Relaxed structures: P6/mmm YB2(10-10) on Fm-3m HfC(100)

5 cells of YB2(10-10) on 6 of HfC(100), with [1-210] along [011]; the film is strained by +1.8% and −0.6% in the plane and −0.1% along its normal. The learned potential PET-MAD placed the film on the substrate, for up to three pairs of terminations. DFT then relaxed up to 6 Å on each side of the interface, with the rest of the substrate held and the rest of the film rigid, and the same atoms of each slab alone.

The interface (50 B, 30 C, 30 Hf and 25 Y atoms), relaxed in r2SCAN+rVV10:
135
Lattice="3.2753 0 0 0 19.6521 0 0 0 38.4" pbc="T T F"
C 1.636 1.635 7.28
C 1.636 4.91 7.28
C 1.636 8.185 7.28
C 1.636 11.461 7.28
C 1.636 14.736 7.28
C 1.636 18.012 7.28
Hf 3.275 0 7.361
Hf 3.275 3.275 7.361
Hf 3.275 6.551 7.361
Hf 3.275 9.826 7.361
Hf 3.275 13.101 7.361
Hf 3.275 16.377 7.361
Hf 1.638 1.639 9.619
C 3.273 3.273 9.564
Hf 1.638 4.914 9.619
C 3.273 6.548 9.564
Hf 1.638 8.189 9.619
C 3.273 9.824 9.564
Hf 1.638 11.465 9.619
C 3.273 13.099 9.564
Hf 1.638 14.74 9.619
C 3.273 16.375 9.564
Hf 1.638 18.015 9.619
C 3.273 19.65 9.564
Hf 0 0 11.896
C 1.638 1.638 11.896
Hf 0 3.275 11.896
C 1.638 4.913 11.896
Hf 0 6.551 11.896
C 1.638 8.188 11.896
Hf 0 9.826 11.896
C 1.638 11.464 11.896
Hf 0 13.101 11.896
C 1.638 14.739 11.896
Hf 0 16.377 11.896
C 1.638 18.014 11.896
Hf 1.638 1.642 14.237
C 0 3.295 14.239
Hf 1.638 4.929 14.198
C 0 6.551 14.173
Hf 1.638 8.188 14.159
C 0 9.825 14.173
Hf 1.638 11.448 14.198
C 0 13.081 14.239
Hf 1.638 14.734 14.237
C 0 0.006 14.257
C 0 16.37 14.257
Hf 1.638 18.014 14.257
C 1.638 1.692 16.437
Hf 0 6.637 16.414
Hf 0 9.74 16.414
C 1.638 14.685 16.437
C 1.638 18.014 16.444
Hf 0 3.343 16.506
C 1.638 4.986 16.549
C 1.638 8.188 16.484
C 1.638 11.39 16.549
Hf 0 13.033 16.506
Hf 0 0.034 16.606
Hf 0 16.343 16.605
B 1.638 1.95 17.967
B 1.638 5.716 17.966
B 1.638 10.66 17.966
B 1.638 14.427 17.966
B 1.638 18.014 17.986
B 0 2.104 18.84
B 0 6.018 18.837
B 0 10.358 18.837
B 0 14.272 18.84
B 0 18.014 18.861
Y 1.638 8.188 19.183
Y 1.638 3.999 19.689
Y 1.638 12.377 19.688
Y 1.638 0.23 19.802
Y 1.638 16.146 19.802
B 0 6.176 20.599
B 0 10.2 20.599
B 0 2.213 20.707
B 0 14.162 20.707
B 0 18.014 20.729
B 1.638 6.197 21.52
B 1.638 10.179 21.52
B 1.638 2.239 21.644
B 1.638 14.137 21.644
B 1.638 18.014 21.668
Y 0 8.188 22.436
Y 0 4.269 22.538
Y 0 12.107 22.538
Y 0 0.318 22.594
Y 0 16.058 22.594
B 1.638 2.292 23.494
B 1.638 6.223 23.494
B 1.638 10.153 23.494
B 1.638 14.084 23.494
B 1.638 18.014 23.494
B 0 2.292 24.441
B 0 6.223 24.441
B 0 10.153 24.441
B 0 14.084 24.441
B 0 18.014 24.441
Y 1.638 0.327 25.392
Y 1.638 4.258 25.392
Y 1.638 8.188 25.392
Y 1.638 12.118 25.392
Y 1.638 16.049 25.392
B 3.275 2.291 26.339
B 3.275 6.221 26.339
B 3.275 10.151 26.339
B 3.275 14.082 26.339
B 3.275 18.012 26.339
B 1.638 2.292 27.263
B 1.638 6.222 27.263
B 1.638 10.153 27.263
B 1.638 14.083 27.263
B 1.638 18.013 27.263
Y 0.002 0.325 28.26
Y 0.002 4.255 28.26
Y 0.002 8.185 28.26
Y 0.002 12.116 28.26
Y 0.002 16.046 28.26
B 1.639 2.291 29.207
B 1.639 6.222 29.207
B 1.639 10.152 29.207
B 1.639 14.083 29.207
B 1.639 18.013 29.207
B 0 2.29 30.063
B 0 6.221 30.063
B 0 10.151 30.063
B 0 14.081 30.063
B 0 18.012 30.063
Y 1.639 0.333 31.149
Y 1.639 4.264 31.149
Y 1.639 8.194 31.149
Y 1.639 12.125 31.149
Y 1.639 16.055 31.149

The strained slab of P6/mmm YB2(10-10) alone (50 B and 25 Y atoms), relaxed in r2SCAN+rVV10:
75
Lattice="3.2753 0 0 0 19.6521 0 0 0 26.88" pbc="T T F"
B 1.638 2.291 6.994
B 1.638 6.222 6.993
B 1.638 10.152 6.994
B 1.638 14.083 6.994
B 1.638 18.013 6.993
B 0 2.291 7.45
B 0 6.222 7.45
B 0.001 10.152 7.451
B 0.001 14.083 7.45
B 0 18.013 7.45
Y 1.638 0.326 8.467
Y 1.638 4.257 8.467
Y 1.638 8.187 8.467
Y 1.638 12.118 8.467
Y 1.638 16.048 8.467
B 0.001 2.292 9.455
B 0.001 6.222 9.455
B 0.001 10.153 9.455
B 0.001 14.083 9.455
B 0.001 18.013 9.455
B 1.638 2.291 10.361
B 1.638 6.222 10.361
B 1.638 10.152 10.361
B 1.638 14.083 10.361
B 1.638 18.013 10.361
Y 0 0.326 11.3
Y 0 4.257 11.3
Y 0 8.187 11.3
Y 0 12.118 11.3
Y 0 16.048 11.3
B 1.638 2.292 12.249
B 1.638 6.222 12.249
B 1.638 10.152 12.249
B 1.638 14.083 12.249
B 1.638 18.013 12.249
B 0 2.292 13.196
B 0 6.222 13.196
B 0 10.152 13.196
B 0 14.083 13.196
B 0 18.013 13.196
Y 1.638 0.326 14.147
Y 1.638 4.257 14.147
Y 1.638 8.187 14.147
Y 1.638 12.118 14.147
Y 1.638 16.048 14.147
B 3.274 2.29 15.095
B 3.274 6.22 15.095
B 3.274 10.15 15.095
B 3.274 14.081 15.095
B 3.274 18.011 15.095
B 1.638 2.291 16.018
B 1.638 6.221 16.018
B 1.638 10.152 16.018
B 1.638 14.082 16.018
B 1.638 18.012 16.018
Y 0.002 0.324 17.015
Y 0.002 4.254 17.015
Y 0.002 8.184 17.015
Y 0.002 12.115 17.015
Y 0.002 16.045 17.015
B 1.639 2.29 17.962
B 1.639 6.221 17.962
B 1.639 10.151 17.962
B 1.639 14.082 17.962
B 1.639 18.012 17.962
B 0 2.289 18.819
B 0 6.22 18.819
B 0 10.15 18.819
B 0 14.081 18.819
B 0 18.011 18.819
Y 1.639 0.332 19.904
Y 1.639 4.263 19.904
Y 1.639 8.193 19.904
Y 1.639 12.124 19.904
Y 1.639 16.054 19.904
